Relaxed structures: I41/amd Sn(100) on Pm-3m Ti3InN(110)

4 cells of Sn(100) on 3 of Ti3InN(110), with [010] along [1-10]; the film is strained by +1.2% and −1.6% in the plane and −0.2% along its normal. The learned potential PET-MAD placed the film on the substrate, for up to three pairs of terminations. DFT then relaxed up to 6 Å on each side of the interface, with the rest of the substrate held and the rest of the film rigid, and the same atoms of each slab alone.

The interface (In12N12Sn32Ti36), relaxed in r2SCAN+rVV10:
92
Lattice="0 5.9093 0 -12.5356 0 0 0 0 34.56" pbc="T T F"
Ti -8.359 2.954 6.821
Ti -4.181 2.954 6.821
Ti -0.002 2.954 6.821
In -8.357 0.007 6.956
In -4.178 0.007 6.956
In 0 0.007 6.956
N -10.436 2.957 7.066
N -6.258 2.957 7.066
N -2.079 2.957 7.066
Ti -10.449 1.424 8.29
Ti -6.27 1.424 8.29
Ti -2.092 1.424 8.29
Ti -10.446 4.491 8.291
Ti -6.267 4.491 8.291
Ti -2.089 4.491 8.291
N -10.453 0.003 9.828
N -6.274 0.003 9.828
N -2.095 0.003 9.828
In -12.534 2.955 9.838
In -8.356 2.955 9.838
In -4.177 2.955 9.838
Ti -8.364 5.906 9.812
Ti -4.186 5.906 9.812
Ti -0.007 5.906 9.812
Ti -10.444 1.466 11.31
Ti -6.266 1.466 11.31
Ti -2.087 1.466 11.31
Ti -10.446 4.443 11.305
Ti -6.267 4.443 11.305
Ti -2.089 4.443 11.305
N -2.068 2.96 12.749
In -12.49 0.005 12.789
In -8.364 0.005 12.811
In -4.2 0.004 12.772
Ti -12.497 2.959 12.777
N -10.428 2.96 12.817
Ti -8.359 2.96 12.775
N -6.269 2.96 12.784
Ti -4.184 2.959 12.765
Ti -2.076 1.488 14.206
Ti -2.076 4.441 14.204
Ti -10.358 1.498 14.334
Ti -6.344 1.511 14.28
Ti -10.359 4.43 14.331
Ti -6.344 4.416 14.279
Ti -4.138 0.011 15.637
Ti -12.533 0.011 15.69
N -6.256 0.01 15.708
N -2.062 0.01 15.679
In -4.121 2.965 15.695
In -0.029 2.966 15.72
N -10.439 0.01 15.826
Ti -8.355 0.01 15.889
In -8.377 2.965 16.072
Ti -6.047 1.447 17.157
Ti -2.098 1.46 17.169
Ti -6.047 4.484 17.156
Ti -2.098 4.472 17.168
Ti -10.731 1.429 17.315
Ti -10.732 4.503 17.316
Sn -4.059 0.011 18.768
Sn -0.482 0.011 18.92
Sn -0.21 2.966 19.029
Sn -7.31 0.011 19.184
Sn -3.537 2.966 19.211
Sn -9.636 2.966 19.459
Sn -6.581 2.966 19.512
Sn -10.184 0.012 19.727
Sn -4.866 0.013 21.907
Sn -1.779 0.014 21.892
Sn -11.912 2.968 22.029
Sn -2.467 2.969 22.063
Sn -7.966 0.013 22.189
Sn -5.522 2.968 22.226
Sn -8.733 2.967 22.269
Sn -11.357 0.013 22.352
Sn -10.179 0.008 25.097
Sn -7.045 0.008 25.097
Sn -3.912 0.008 25.097
Sn -0.778 0.008 25.097
Sn -9.801 2.966 25.097
Sn -6.667 2.966 25.097
Sn -3.533 2.966 25.097
Sn -0.399 2.966 25.097
Sn -11.534 0.015 27.849
Sn -8.401 0.015 27.849
Sn -5.267 0.015 27.849
Sn -2.133 0.015 27.849
Sn -11.606 2.972 27.852
Sn -8.472 2.972 27.852
Sn -5.338 2.972 27.852
Sn -2.204 2.972 27.852

The strained slab of I41/amd Sn(100) alone (Sn32), relaxed in r2SCAN+rVV10:
32
Lattice="0 5.9093 0 -12.5356 0 0 0 0 21.6" pbc="T T F"
Sn -9.974 0.028 6.577
Sn -6.84 0.027 6.576
Sn -3.706 0.027 6.577
Sn -0.572 0.027 6.579
Sn -9.969 2.982 6.58
Sn -6.835 2.982 6.582
Sn -3.701 2.982 6.581
Sn -0.567 2.982 6.58
Sn -11.457 0.02 9.31
Sn -8.322 0.019 9.31
Sn -5.188 0.019 9.31
Sn -2.055 0.019 9.31
Sn -11.612 2.973 9.313
Sn -8.478 2.973 9.313
Sn -5.344 2.972 9.314
Sn -2.21 2.973 9.314
Sn -10.15 0.015 12.268
Sn -7.016 0.015 12.268
Sn -3.882 0.015 12.268
Sn -0.749 0.015 12.268
Sn -9.772 2.974 12.268
Sn -6.638 2.974 12.268
Sn -3.504 2.974 12.268
Sn -0.37 2.974 12.268
Sn -11.505 0.022 15.02
Sn -8.371 0.022 15.02
Sn -5.237 0.022 15.02
Sn -2.103 0.022 15.02
Sn -11.577 2.979 15.024
Sn -8.443 2.979 15.024
Sn -5.309 2.979 15.024
Sn -2.175 2.979 15.024

The interface (In12N12Sn32Ti36), relaxed in r2SCAN+rVV10:
92
Lattice="0 5.9093 0 -12.5356 0 0 0 0 35.84" pbc="T T F"
Ti -10.45 1.405 7.076
Ti -6.272 1.405 7.076
Ti -2.093 1.405 7.076
In -8.358 2.868 8.199
In -4.18 2.868 8.199
In -0.001 2.868 8.199
N -10.45 5.819 8.204
Ti -8.36 5.785 8.238
N -6.271 5.819 8.204
Ti -4.182 5.785 8.238
N -2.093 5.819 8.204
Ti -0.003 5.785 8.238
Ti -10.449 4.335 9.562
Ti -6.27 4.335 9.562
Ti -2.092 4.335 9.562
Ti -10.446 1.423 9.752
Ti -6.267 1.423 9.752
Ti -2.088 1.423 9.752
Ti -8.361 2.927 11.15
Ti -4.183 2.927 11.15
Ti -0.004 2.927 11.15
N -10.45 2.97 11.154
N -6.271 2.97 11.154
N -2.093 2.97 11.154
In -8.358 5.87 11.157
In -4.179 5.87 11.157
In -0.001 5.87 11.157
Ti -10.446 1.477 12.612
Ti -6.268 1.477 12.612
Ti -2.089 1.477 12.612
Ti -10.446 4.432 12.612
Ti -6.268 4.432 12.612
Ti -2.089 4.432 12.612
Ti -4.148 5.879 14.05
N -6.261 0.001 14.063
In -8.393 2.904 14.101
In -4.138 2.907 14.106
In 0 2.886 14.13
N -10.46 5.897 14.119
Ti -8.375 5.878 14.052
N -2.071 5.895 14.13
Ti -0.002 5.869 14.071
Ti -6.271 4.34 15.404
Ti -10.517 4.336 15.516
Ti -2.018 4.33 15.536
Ti -6.266 1.357 15.614
Ti -10.572 1.3 15.743
Ti -1.957 1.321 15.745
N -6.271 2.888 16.924
In -4.216 5.785 16.94
Ti -8.347 2.757 17.028
Ti -4.189 2.75 17.031
N -10.456 2.863 17.018
In -8.296 5.8 16.975
N -2.069 2.869 17.071
In -0.016 5.739 17.285
Ti -12.522 2.799 17.402
Ti -10.206 4.319 18.299
Ti -6.252 4.305 18.303
Ti -2.402 4.299 18.392
Sn -4.314 0.053 20.046
Sn -4.618 2.887 20.046
Sn -8.124 2.981 20.015
Sn -7.503 0.141 20.2
Sn -11.228 2.794 20.316
Sn -1.167 0.024 20.375
Sn -10.58 0.018 20.618
Sn -1.659 2.85 20.621
Sn -8.746 3.005 23.024
Sn -5.638 3.004 22.974
Sn -6.188 0.041 23.053
Sn -3.072 0.014 23.107
Sn -11.91 2.967 23.212
Sn -12.471 5.904 23.245
Sn -9.278 0.03 23.272
Sn -2.629 2.986 23.349
Sn -10.467 0 26.108
Sn -7.333 0 26.108
Sn -4.199 0 26.108
Sn -1.065 0 26.108
Sn -10.845 2.951 26.108
Sn -7.711 2.951 26.108
Sn -4.577 2.951 26.108
Sn -1.444 2.951 26.108
Sn -12.272 0.006 28.863
Sn -9.138 0.006 28.863
Sn -6.004 0.006 28.863
Sn -2.87 0.006 28.863
Sn -12.2 2.958 28.86
Sn -9.066 2.958 28.86
Sn -5.933 2.958 28.86
Sn -2.799 2.958 28.86
